Relaxed surfaces of La2Bi (I4/mmm)

Miller indices refer to the conventional cell with roughly a = 4.7 Å, c = 18.7 Å. A slab's termination, or an adsorbate's site, needn't be the most stable one. Unless it was free, the lattice is the bulk crystal's, which may come from another functional.

A (001) slab (4 Bi and 8 La atoms, net moment 1.7 μB), relaxed in r2SCAN+rVV10:
12
Lattice="4.6613 0 0 0 4.6613 0 0 0 31.7762" pbc="T T F"
La 0 0 8.057
Bi 2.331 2.331 8.619
La 2.331 0 11.203
La 0 2.331 11.203
Bi 2.331 2.331 13.785
La 0 0 14.593
La 2.331 2.331 17.183
Bi 0 0 17.992
La 2.331 0 20.573
La 0 2.331 20.573
Bi 0 0 23.158
La 2.331 2.331 23.719

A (112) slab (8 Bi and 16 La atoms, net moment 4.9 μB), relaxed in r2SCAN+rVV10:
24
Lattice="6.5921 0 0 0 9.913 0 0 0 26.3775" pbc="T T F"
Bi 0 1.469 7.825
La 3.296 2.093 8.35
La 1.605 8.453 8.386
La 4.987 8.453 8.386
La 0 4.594 9.059
Bi 3.296 5.46 9.137
Bi 3.296 0.127 10.97
La 0 1.001 11.208
La 1.549 7.145 11.684
La 5.043 7.145 11.684
La 3.296 3.46 12.022
Bi 0 4.182 12.336
Bi 0 9.068 14.041
La 3.296 9.79 14.355
La 1.549 6.105 14.694
La 5.043 6.105 14.694
La 0 2.336 15.169
Bi 3.296 3.21 15.408
Bi 3.296 7.79 17.24
La 0 8.656 17.319
La 3.296 1.245 18.027
La 1.605 4.798 17.992
La 4.987 4.798 17.992
Bi 0 1.868 18.553

A (110) slab (8 Bi and 16 La atoms, net moment 11.6 μB), relaxed in r2SCAN+rVV10 with the first 12 atoms held:
24
Lattice="6.5921 0 0 -3.296 9.349 0 0 0 27.1762" pbc="T T F"
La 1.648 0 11.116
La 4.944 0 11.116
Bi 0 2.551 12.764
La 3.296 3.394 12.764
La 0 5.955 12.764
Bi 3.296 6.798 12.764
La 1.648 0 14.412
La 4.944 0 14.412
Bi 3.296 2.551 16.06
La 0 3.394 16.06
La 3.296 5.955 16.06
Bi 0 6.798 16.06
La 1.506 0 7.816
La 5.086 0 7.816
Bi 3.296 2.548 9.367
Bi 0 6.802 9.367
La 0 3.373 9.573
La 3.296 5.976 9.573
La 1.607 0 17.922
La 4.985 0 17.922
La 3.296 3.402 19.197
La 0 5.947 19.197
Bi 0 2.641 19.4
Bi 3.296 6.708 19.4

A (114) slab (8 Bi and 16 La atoms, net moment 9 μB), relaxed in r2SCAN+rVV10:
24
Lattice="6.5921 0 0 3.296 11.4394 0 0 0 24.9387" pbc="T T F"
La 3.296 1.308 8.026
Bi 6.592 1.933 8.34
La 1.701 4.947 8.372
La 4.892 4.947 8.372
Bi 3.296 7.905 8.556
La 6.592 8.375 9.166
La 3.296 10.647 10.443
Bi 6.592 11.257 10.921
La 1.735 2.865 11.201
La 4.857 2.865 11.201
Bi 6.592 5.837 11.269
La 3.296 6.624 11.754
La 6.592 8.7 13.184
La 1.735 1.02 13.738
La 4.857 1.02 13.738
Bi 3.296 9.487 13.669
Bi 3.296 4.067 14.018
La 6.592 4.677 14.496
La 3.296 6.949 15.773
Bi 6.592 7.419 16.383
Bi 6.592 1.952 16.598
La 4.997 10.377 16.566
La 8.188 10.377 16.566
La 3.296 2.577 16.913
